Relaxed structures: HfSi on CdTe(110)

The contact is strained to fit the semiconductor's face, in one or more orientations, and the learned potential PET-MAD chose the terminations. DFT then relaxed each cell, with the semiconductor's middle held.

A periodic cell with two interfaces (Cd20Hf23Si18Te25), relaxed in r2SCAN:
86
Lattice="0 6.5606 0 -9.2781 0 0 -4.4794 3.1901 39.1272" pbc="T T T"
Cd -4.639 0 0
Cd 0 0 0
Te -6.959 1.64 0
Te -2.32 1.64 0
Cd -6.959 3.28 2.32
Cd -2.32 3.28 2.32
Te -9.278 4.92 2.32
Te -4.639 4.92 2.32
Te -6.959 1.64 4.639
Te -2.32 1.64 4.639
Cd -9.278 6.561 4.639
Cd -4.639 6.561 4.639
Te -9.296 4.872 6.917
Te -4.632 4.874 6.918
Cd -6.965 3.24 7.012
Cd -2.322 3.195 7.059
Cd -9.295 6.998 8.711
Cd -4.648 7.028 8.68
Te -6.977 1.786 9.407
Te -2.329 1.757 9.484
Te -2.142 4.679 12.843
Te -7.998 6.291 12.83
Te -5.037 2.21 12.892
Hf -6.498 4.366 14.133
Hf -3.615 6.64 14.169
Hf -3.48 3.362 15.137
Hf -9.687 5.47 15.055
Hf -6.594 7.586 15.104
Si -8.233 3.296 15.797
Si -1.928 7.795 15.817
Si -5.088 5.537 16.014
Si -8.872 7.599 16.515
Si -5.816 3.239 16.566
Si -2.698 5.498 16.569
Hf -10.464 3.347 17.407
Hf -7.389 5.479 17.425
Hf -4.289 7.694 17.429
Hf -7.397 2.203 18.483
Hf -4.285 4.388 18.499
Hf -10.452 6.615 18.484
Si -2.694 2.163 19.346
Si -8.879 4.344 19.358
Si -5.791 6.518 19.356
Si -11.273 4.463 19.948
Si -5.097 2.253 19.96
Si -8.179 6.638 19.965
Hf -9.695 2.204 20.826
Hf -6.586 4.383 20.826
Hf -3.504 6.575 20.832
Hf -3.505 3.298 21.902
Hf -9.689 5.488 21.891
Hf -6.591 7.647 21.909
Si -8.161 3.342 22.729
Si -5.05 5.529 22.775
Si -11.295 7.71 22.772
Si -5.818 3.228 23.366
Si -2.687 5.435 23.436
Si -8.896 7.623 23.379
Hf -10.448 3.348 24.108
Hf -7.356 5.517 24.127
Hf -4.332 7.693 24.286
Hf -4.3 4.26 25.228
Hf -7.415 2.159 25.295
Hf -10.381 6.634 25.268
Te -8.881 4.406 26.295
Te -11.779 2.282 26.377
Cd -5.989 6.211 26.84
Te -5.566 2.649 27.346
Cd -12.288 5.621 27.504
Te -8.787 7.504 27.675
Cd -9.003 3.115 29.558
Te -6.787 4.985 29.761
Te -11.383 4.711 30.012
Cd -4.582 3.414 30.334
Te -9.105 8.217 32.108
Cd -11.335 6.52 32.206
Cd -6.923 6.455 32.172
Te -4.501 7.982 32.252
Cd -9.119 3.19 34.488
Cd -4.479 3.19 34.488
Te -11.438 4.83 34.488
Te -6.799 4.83 34.488
Cd -11.438 6.47 36.808
Cd -6.799 6.47 36.808
Te -9.119 8.111 36.808
Te -4.479 8.111 36.808
